Relaxed structures from a DFT study of S substituting for Sc at the Σ5 (310)[001] symmetric tilt grain boundary in L12 Al3Sc

They can include metastable forms and reference structures, such as a clean host or a free molecule. Learned potentials proposed many of the starting structures, and made any amorphous part.

A bicrystal and its third vector (Al132SSc43), relaxed in r2SCAN:
176
Lattice="8.1732 0 0 4.0866 12.923 -0.0076 0 -0.0172 29.1906" pbc="T T T"
Al 3.065 8.678 0.648
Al 7.151 8.682 0.649
Al 3.065 2.186 0.861
Al 7.151 2.187 0.863
Al 1.021 0.281 1.248
Al 5.109 0.281 1.248
Al 5.105 6.668 1.208
Al 9.197 6.668 1.208
Al 3.065 4.716 1.861
Al 7.151 4.717 1.861
Sc 7.151 11.263 1.947
Sc 11.238 11.263 1.946
Al 5.107 9.309 2.428
Al 9.196 9.309 2.428
Al 1.024 2.92 2.503
Al 5.106 2.92 2.503
Sc 3.065 7.358 3.219
Sc 7.151 7.358 3.206
Al 3.065 0.919 3.254
Al 7.151 0.917 3.251
Al 5.11 5.432 3.853
Al 9.192 5.432 3.853
Al 5.107 11.907 3.851
Al 9.195 11.907 3.851
Sc 3.065 3.521 4.545
Sc 7.151 3.515 4.533
Al 7.151 9.949 4.489
Al 11.238 9.952 4.485
Al 5.112 8.017 5.145
Al 9.191 8.017 5.145
Al 1.02 1.563 5.151
Al 5.11 1.563 5.151
Al 3.065 6.087 5.814
Al 7.151 6.081 5.802
Sc 7.151 12.546 5.787
Sc 11.238 12.541 5.789
Al 5.109 10.601 6.436
Al 9.193 10.601 6.436
Al 5.114 4.149 6.464
Al 9.189 4.149 6.464
Al 3.065 2.198 7.115
Al 7.151 2.197 7.109
Sc 3.065 8.672 7.094
Sc 7.151 8.655 7.119
Al 1.018 0.275 7.742
Al 5.112 0.275 7.742
Al 5.119 6.714 7.738
Al 9.183 6.714 7.739
Sc 3.065 4.771 8.397
Sc 7.151 4.759 8.398
Al 7.151 11.261 8.366
Al 11.238 11.252 8.386
Al 5.102 9.285 9.047
Al 9.201 9.285 9.047
Al 1.021 2.851 9.072
Al 5.108 2.851 9.072
Sc 3.065 0.903 9.681
Sc 7.151 0.916 9.698
Al 3.065 7.296 9.653
Al 7.151 7.323 9.702
Al 5.097 11.921 10.316
Al 9.206 11.921 10.316
Al 5.1 5.44 10.361
Al 9.202 5.44 10.361
Sc 11.238 9.938 10.931
Sc 7.151 10.012 10.88
Al 3.065 3.503 11.025
Al 7.151 3.454 11.052
Al 1.032 1.565 11.68
Al 5.097 1.565 11.68
Al 5.344 8.061 11.76
Al 8.959 8.061 11.76
S 3.065 7.521 12.133
Al 7.151 12.515 12.324
Al 11.238 12.475 12.343
Sc 7.151 5.983 12.379
Al 5.009 4.148 12.727
Al 9.293 4.148 12.727
Al 5.14 10.689 12.828
Al 9.163 10.689 12.828
Sc 3.065 2.21 13.828
Sc 7.151 2.237 13.817
Al 1.023 0.183 14.052
Al 5.106 0.183 14.052
Al 5.052 6.683 14.197
Al 9.251 6.684 14.198
Sc 7.151 8.827 14.17
Sc 3.065 8.959 14.267
Al 5.095 4.185 15.286
Al 9.207 4.186 15.286
Al 5.13 10.712 15.482
Al 9.173 10.712 15.482
Al 7.151 6.235 15.835
Al 11.238 12.594 15.827
Al 3.065 6.24 15.883
Al 7.151 12.624 15.853
Al 5.125 8.161 16.471
Al 9.177 8.161 16.471
Sc 1.015 1.613 16.565
Sc 5.114 1.613 16.565
Al 7.151 3.582 17.029
Al 3.064 3.571 17.07
Al 7.151 9.964 17.138
Al 11.238 9.962 17.12
Sc 5.114 5.528 17.849
Sc 9.188 5.528 17.849
Al 5.108 11.963 17.875
Al 9.194 11.963 17.875
Al 3.065 0.977 18.471
Al 7.151 0.974 18.468
Al 3.065 7.457 18.472
Al 7.151 7.457 18.485
Al 1.021 2.935 19.113
Al 5.108 2.935 19.113
Sc 5.106 9.374 19.167
Sc 9.196 9.374 19.167
Al 3.065 4.872 19.773
Al 7.151 4.872 19.777
Al 7.151 11.325 19.775
Al 11.238 11.324 19.777
Sc 1.02 0.343 20.406
Sc 5.109 0.343 20.406
Al 5.106 6.806 20.436
Al 9.197 6.806 20.436
Al 3.065 2.289 21.054
Al 7.151 2.29 21.056
Al 3.065 8.738 21.094
Al 7.151 8.736 21.091
Sc 5.108 4.231 21.732
Sc 9.195 4.231 21.732
Al 5.108 10.685 21.731
Al 9.194 10.685 21.731
Al 3.065 6.166 22.367
Al 7.151 6.165 22.367
Al 7.151 12.623 22.353
Al 11.238 12.621 22.353
Al 1.02 1.643 22.991
Al 5.109 1.643 22.991
Sc 5.109 8.104 23.041
Sc 9.194 8.104 23.041
Al 3.065 3.596 23.666
Al 7.151 3.596 23.666
Al 7.151 10.043 23.688
Al 11.238 10.044 23.686
Sc 5.109 11.996 24.294
Sc 9.193 11.996 24.294
Al 5.109 5.53 24.362
Al 9.194 5.53 24.362
Al 3.065 0.992 24.922
Al 7.151 0.992 24.92
Al 3.065 7.424 24.98
Al 7.151 7.423 24.981
Sc 1.021 2.933 25.531
Sc 5.108 2.932 25.531
Al 5.108 9.451 25.632
Al 9.195 9.451 25.632
Al 7.151 11.369 26.268
Al 11.238 11.371 26.267
Al 3.065 4.829 26.382
Al 7.151 4.828 26.383
Al 1.021 0.411 26.938
Al 5.108 0.411 26.938
Sc 5.107 6.867 26.982
Sc 9.196 6.867 26.982
Al 3.065 8.854 27.305
Al 7.151 8.851 27.305
Al 3.065 2.226 27.409
Al 7.151 2.225 27.409
Sc 5.107 10.662 28.414
Sc 9.195 10.662 28.414
Al 7.151 12.704 28.648
Al 11.238 12.705 28.646
Sc 5.107 3.957 28.765
Sc 9.195 3.957 28.765
Al 3.065 6.087 28.807
Al 7.151 6.092 28.811
